Relaxed point defects in MnMg3O4 (Cmmm)

Each is one defect in a periodic cell, named by the atoms that it adds and removes. Nearby atoms may have rearranged, and its site needn't be the most stable one. Unless it was free, the lattice is the bulk crystal's, which may come from another functional.

One O vacancy (Mg36Mn12O47), relaxed in r2SCAN+U:
95
Lattice="-4.2755 -9.0848 0 8.5509 0 6.0254 -21.3773 -9.0848 0" pbc="T T T"
O -23.554 -15.147 0.001
Mg -21.378 -12.103 0
O -19.28 -12.116 0.002
Mn -17.1 -12.111 0
O -15.003 -9.086 0
O -10.65 -9.086 0
Mg -12.826 -6.058 0.004
O -6.376 -6.061 0.001
Mn -4.277 -3.026 0
O -2.101 -3.035 0.002
Mn -4.276 -9.015 0.081
O -21.367 -16.724 1.506
O -17.1 -13.694 1.506
Mg -19.239 -13.625 1.506
Mg -14.963 -13.626 1.506
O -12.827 -13.563 1.506
O -12.825 -10.666 1.506
Mg -19.24 -10.599 1.507
Mg -14.96 -10.599 1.506
Mg -10.693 -10.601 1.506
Mg -6.414 -10.601 1.506
O -17.097 -10.535 1.506
O -8.557 -10.54 1.506
Mg -14.96 -7.574 1.506
Mg -10.693 -7.574 1.506
O -8.562 -7.641 1.506
Mg -6.468 -7.586 1.506
Mg -2.083 -7.585 1.506
O -12.826 -7.505 1.506
O -4.278 -4.636 1.506
Mg -6.416 -4.55 1.506
Mg -2.136 -4.549 1.506
O 0 -4.479 1.506
O -0.002 -1.586 1.506
Mn -4.276 -9.015 2.931
O -19.197 -15.142 3.014
Mg -17.101 -15.142 3.008
O -15.006 -15.142 3.015
Mn -17.101 -12.111 3.013
O -14.92 -12.113 3.014
Mg -12.826 -12.11 3.015
O -10.73 -12.116 3.014
Mn -8.553 -12.111 3.013
Mg -17.093 -9.092 3.017
O -15.003 -9.086 3.013
Mn -12.826 -9.088 3.022
O -10.65 -9.086 3.013
Mg -8.561 -9.092 3.018
O -6.469 -9.096 3.02
O -2.083 -9.095 3.02
Mn -8.558 -6.055 3.017
O -6.376 -6.061 3.012
O -2.176 -6.062 3.011
Mn 0.007 -6.053 3.016
Mg -4.276 -6.044 3.037
O -2.101 -3.035 3.011
Mg -0.001 -3.018 3.013
O 2.098 -3.031 3.011
O -17.102 -16.595 4.521
O -17.102 -13.694 4.517
Mg -14.962 -13.623 4.518
O -12.827 -13.557 4.52
Mg -10.691 -13.623 4.523
O -12.827 -10.65 4.534
O -4.276 -10.65 4.504
Mg -14.953 -10.596 4.525
Mg -10.7 -10.596 4.527
Mg -6.403 -10.596 4.513
Mg -2.149 -10.596 4.512
O -8.551 -10.539 4.519
Mg -10.689 -7.577 4.523
O -8.551 -7.637 4.519
Mg -6.414 -7.577 4.516
Mg -2.138 -7.577 4.516
O 0 -7.637 4.519
Mg 2.137 -7.577 4.522
O -4.276 -7.51 4.517
O -4.276 -4.609 4.521
Mg -2.136 -4.539 4.52
O 0 -4.472 4.518
Mg 2.135 -4.539 4.515
O 4.275 -1.454 4.519
Mn -12.82 -15.138 6.023
O -10.646 -15.142 6.024
O -6.369 -12.113 6.024
Mg -4.275 -12.11 6.023
O -10.634 -9.095 6.018
Mg -8.542 -9.092 6.021
Mn -4.275 -9.088 6.016
Mg -0.01 -9.092 6.021
O 2.082 -9.096 6.018
O -2.18 -6.057 6.024
Mn -0.007 -6.054 6.021
Mg 4.275 -6.044 6.001
O 2.096 -3.031 6.024
